Relaxed structures from a DFT study of BHCl2 adsorbed on Co(0001)

They can include metastable forms and reference structures, such as a clean host or a free molecule. Learned potentials proposed many of the starting structures, and made any amorphous part.

A slab (BCl2Co64H, net moment 103.4 μB), relaxed in rev-vdW-DF2 with the first 32 atoms held:
68
Lattice="9.913 0 0 -4.9565 8.5849 0 0 0 22.5" pbc="T T F"
Co 0 1.431 6
Co 2.478 1.431 6
Co 4.957 1.431 6
Co 7.435 1.431 6
Co -1.239 3.577 6
Co 1.239 3.577 6
Co 3.717 3.577 6
Co 6.196 3.577 6
Co -2.478 5.723 6
Co 0 5.723 6
Co 2.478 5.723 6
Co 4.957 5.723 6
Co -3.717 7.87 6
Co -1.239 7.87 6
Co 1.239 7.87 6
Co 3.717 7.87 6
Co 1.239 0.715 8.001
Co 3.717 0.715 8.001
Co 6.196 0.715 8.001
Co 8.674 0.715 8.001
Co 0 2.862 8.001
Co 2.478 2.862 8.001
Co 4.957 2.862 8.001
Co 7.435 2.862 8.001
Co -1.239 5.008 8.001
Co 1.239 5.008 8.001
Co 3.717 5.008 8.001
Co 6.196 5.008 8.001
Co -2.478 7.154 8.001
Co 0 7.154 8.001
Co 2.478 7.154 8.001
Co 4.957 7.154 8.001
Co 0.019 1.422 10.038
Co 4.954 1.423 10.044
Co 7.446 1.427 10.034
Co -1.231 3.572 10.034
Co 1.257 3.563 10.044
Co 3.717 3.564 10.045
Co 6.204 3.573 10.031
Co -2.47 5.719 10.033
Co 0.009 5.718 10.032
Co 2.488 5.719 10.03
Co 4.966 5.721 10.034
Co -3.708 7.878 10.037
Co -1.233 7.877 10.042
Co 1.25 7.866 10.029
Co 3.726 7.866 10.033
Co 2.492 1.43 10.089
Co 1.204 0.688 12.05
Co 6.221 0.713 11.962
Co 8.668 0.71 11.971
Co -0.023 2.871 11.957
Co 4.985 2.872 11.959
Co 7.438 2.86 11.974
Co -1.235 5.005 11.972
Co 1.237 5.018 11.958
Co 3.733 5.022 11.961
Co 6.201 5.004 11.973
Co -2.476 7.122 11.955
Co 0.014 7.139 11.958
Co 4.954 7.144 11.969
Co 2.487 7.152 11.969
Co 3.755 0.7 12.061
Co 2.488 2.895 12.066
B 2.331 1.347 13.61
H 1.215 0.692 13.735
Cl 3.717 0.377 14.43
Cl 2.166 3.028 14.434

A slab (BCl2Co64H, net moment 103.5 μB), relaxed in rev-vdW-DF2 with the first 32 atoms held:
68
Lattice="9.913 0 0 -4.9565 8.5849 0 0 0 22.5" pbc="T T F"
Co 0 1.431 6
Co 2.478 1.431 6
Co 4.957 1.431 6
Co 7.435 1.431 6
Co -1.239 3.577 6
Co 1.239 3.577 6
Co 3.717 3.577 6
Co 6.196 3.577 6
Co -2.478 5.723 6
Co 0 5.723 6
Co 2.478 5.723 6
Co 4.957 5.723 6
Co -3.717 7.87 6
Co -1.239 7.87 6
Co 1.239 7.87 6
Co 3.717 7.87 6
Co 1.239 0.715 8.001
Co 3.717 0.715 8.001
Co 6.196 0.715 8.001
Co 8.674 0.715 8.001
Co 0 2.862 8.001
Co 2.478 2.862 8.001
Co 4.957 2.862 8.001
Co 7.435 2.862 8.001
Co -1.239 5.008 8.001
Co 1.239 5.008 8.001
Co 3.717 5.008 8.001
Co 6.196 5.008 8.001
Co -2.478 7.154 8.001
Co 0 7.154 8.001
Co 2.478 7.154 8.001
Co 4.957 7.154 8.001
Co 0.008 1.427 10.035
Co 2.495 1.418 10.041
Co 7.436 1.422 10.028
Co -1.231 3.572 10.035
Co 1.247 3.572 10.035
Co 3.727 3.571 10.028
Co 6.204 3.571 10.032
Co -2.47 5.721 10.028
Co 0.006 5.73 10.039
Co 2.487 5.719 10.027
Co 4.965 5.718 10.032
Co -3.707 7.865 10.029
Co 3.726 7.866 10.031
Co 4.962 1.415 10.065
Co -1.217 7.872 10.075
Co 1.237 7.868 10.065
Co 1.227 0.708 11.963
Co 6.231 0.733 12.036
Co 8.69 0.712 11.969
Co 0.002 2.856 11.974
Co 2.475 2.87 11.958
Co 4.968 2.895 11.961
Co 7.446 2.866 11.967
Co -1.246 4.991 11.961
Co 1.251 4.991 11.958
Co 3.727 5.006 11.966
Co 6.2 5.006 11.969
Co -2.503 7.132 11.964
Co 2.52 7.136 11.961
Co 4.964 7.149 11.97
Co 3.698 0.722 12.058
Co 0.001 7.125 12.059
B 5.13 0.078 13.616
H 6.246 0.735 13.726
Cl 3.748 1.048 14.435
Cl 0.353 6.98 14.428

A slab (BCl2Co64H, net moment 103.5 μB), relaxed in rev-vdW-DF2 with the first 32 atoms held:
68
Lattice="9.913 0 0 -4.9565 8.5849 0 0 0 22.5" pbc="T T F"
Co 0 1.431 6
Co 2.478 1.431 6
Co 4.957 1.431 6
Co 7.435 1.431 6
Co -1.239 3.577 6
Co 1.239 3.577 6
Co 3.717 3.577 6
Co 6.196 3.577 6
Co -2.478 5.723 6
Co 0 5.723 6
Co 2.478 5.723 6
Co 4.957 5.723 6
Co -3.717 7.87 6
Co -1.239 7.87 6
Co 1.239 7.87 6
Co 3.717 7.87 6
Co 1.239 0.715 8.001
Co 3.717 0.715 8.001
Co 6.196 0.715 8.001
Co 8.674 0.715 8.001
Co 0 2.862 8.001
Co 2.478 2.862 8.001
Co 4.957 2.862 8.001
Co 7.435 2.862 8.001
Co -1.239 5.008 8.001
Co 1.239 5.008 8.001
Co 3.717 5.008 8.001
Co 6.196 5.008 8.001
Co -2.478 7.154 8.001
Co 0 7.154 8.001
Co 2.478 7.154 8.001
Co 4.957 7.154 8.001
Co 0.009 1.425 10.032
Co 2.486 1.426 10.035
Co 4.965 1.426 10.036
Co 7.444 1.425 10.029
Co -1.231 3.572 10.032
Co 1.248 3.574 10.029
Co 3.723 3.584 10.04
Co 6.205 3.573 10.028
Co -2.47 5.72 10.032
Co 0.01 5.718 10.03
Co -3.716 7.861 10.029
Co -1.231 7.865 10.036
Co 1.255 7.857 10.041
Co 2.5 5.726 10.076
Co 4.954 5.722 10.066
Co 3.723 7.854 10.065
Co 1.251 0.72 11.968
Co 3.719 0.71 11.975
Co 6.192 0.724 11.959
Co 8.685 0.749 11.961
Co 2.472 2.845 11.962
Co 4.968 2.845 11.959
Co 0.004 2.86 11.97
Co 7.444 2.86 11.967
Co -1.232 5.002 11.971
Co 1.214 4.986 11.964
Co 6.237 4.99 11.962
Co -0.013 7.146 11.964
Co -2.462 7.151 11.97
Co 4.991 7.172 12.036
Co 3.718 4.979 12.062
Co 2.458 7.162 12.058
B 3.887 6.52 13.618
H 5.005 7.171 13.729
Cl 4.065 4.837 14.432
Cl 2.507 7.49 14.438
